Relaxed structures: Im-3m Na(100) on Fm-3m LaBi(100)

5 cells of Na(100) on 4 of LaBi(100), with [012] along [011]; the film is strained by +0.2% and +0.2% in the plane and +0.1% along its normal. The learned potential PET-MAD placed the film on the substrate, for up to three pairs of terminations. DFT then relaxed up to 6 Å on each side of the interface, with the rest of the substrate held and the rest of the film rigid, and the same atoms of each slab alone.

The interface (Bi16La16Na30), relaxed in r2SCAN+rVV10:
62
Lattice="9.3764 0 0 0 9.3764 0 0 0 38.4" pbc="T T F"
Bi 4.684 0.016 7.59
Bi 9.372 0.016 7.59
Bi 4.684 4.704 7.59
Bi 9.372 4.704 7.59
La 2.341 2.364 7.724
La 7.029 2.364 7.724
La 2.341 7.052 7.724
La 7.029 7.052 7.724
La 4.686 0.012 10.879
La 9.375 0.012 10.879
Bi 2.337 2.354 10.935
Bi 7.026 2.354 10.935
La 4.686 4.701 10.879
La 9.375 4.701 10.879
Bi 2.337 7.042 10.935
Bi 7.026 7.042 10.935
Bi 4.694 0.015 14.188
Bi 9.369 0.014 14.189
La 2.344 2.352 14.209
La 7.032 2.352 14.232
Bi 4.695 4.69 14.188
Bi 9.37 4.689 14.188
La 2.346 7.04 14.164
La 7.032 7.04 14.209
La 4.656 0.006 17.36
La 0.041 4.691 17.36
La 4.693 4.73 17.36
La 0.002 9.346 17.36
Bi 2.346 7.037 17.466
Bi 2.349 2.349 17.687
Bi 7.037 7.037 17.687
Bi 7.036 2.349 17.936
Na 0.474 1.971 20.381
Na 4.271 2.702 20.367
Na 7.414 5.137 20.375
Na 6.676 8.924 20.378
Na 2.396 7.052 20.472
Na 1.415 4.387 22.64
Na 9.107 8.007 22.647
Na 3.355 0.308 22.667
Na 7.061 2.343 22.664
Na 5.025 6.057 22.664
Na 0.53 1.454 24.672
Na 4.228 3.238 24.679
Na 7.969 5.181 24.669
Na 6.179 8.88 24.677
Na 2.377 7.03 24.842
Na 3.32 0.468 26.781
Na 7.07 2.343 26.781
Na 1.444 4.218 26.781
Na 5.195 6.093 26.781
Na 8.945 7.969 26.781
Na 0.498 1.395 28.86
Na 4.249 3.27 28.86
Na 7.999 5.145 28.86
Na 2.373 7.021 28.86
Na 6.124 8.896 28.86
Na 3.312 0.46 30.967
Na 7.062 2.335 30.967
Na 1.437 4.21 30.967
Na 5.187 6.085 30.967
Na 8.938 7.961 30.967

The strained slab of Im-3m Na(100) alone (Na30), relaxed in r2SCAN+rVV10:
30
Lattice="9.3764 0 0 0 9.3764 0 0 0 24" pbc="T T F"
Na 0.519 1.4 6.759
Na 4.269 3.275 6.759
Na 8.02 5.151 6.759
Na 2.394 7.026 6.759
Na 6.145 8.901 6.759
Na 3.33 0.465 8.906
Na 7.081 2.341 8.906
Na 1.455 4.216 8.906
Na 5.206 6.091 8.906
Na 8.956 7.966 8.906
Na 0.517 1.401 10.971
Na 4.268 3.277 10.971
Na 8.019 5.152 10.971
Na 2.393 7.027 10.971
Na 6.143 8.902 10.971
Na 3.333 0.466 13.056
Na 7.083 2.341 13.056
Na 1.457 4.216 13.056
Na 5.208 6.091 13.056
Na 8.959 7.967 13.056
Na 0.511 1.393 15.134
Na 4.262 3.268 15.134
Na 8.012 5.143 15.134
Na 2.386 7.019 15.134
Na 6.137 8.894 15.134
Na 3.325 0.458 17.241
Na 7.075 2.333 17.241
Na 1.45 4.208 17.241
Na 5.2 6.084 17.241
Na 8.951 7.959 17.241
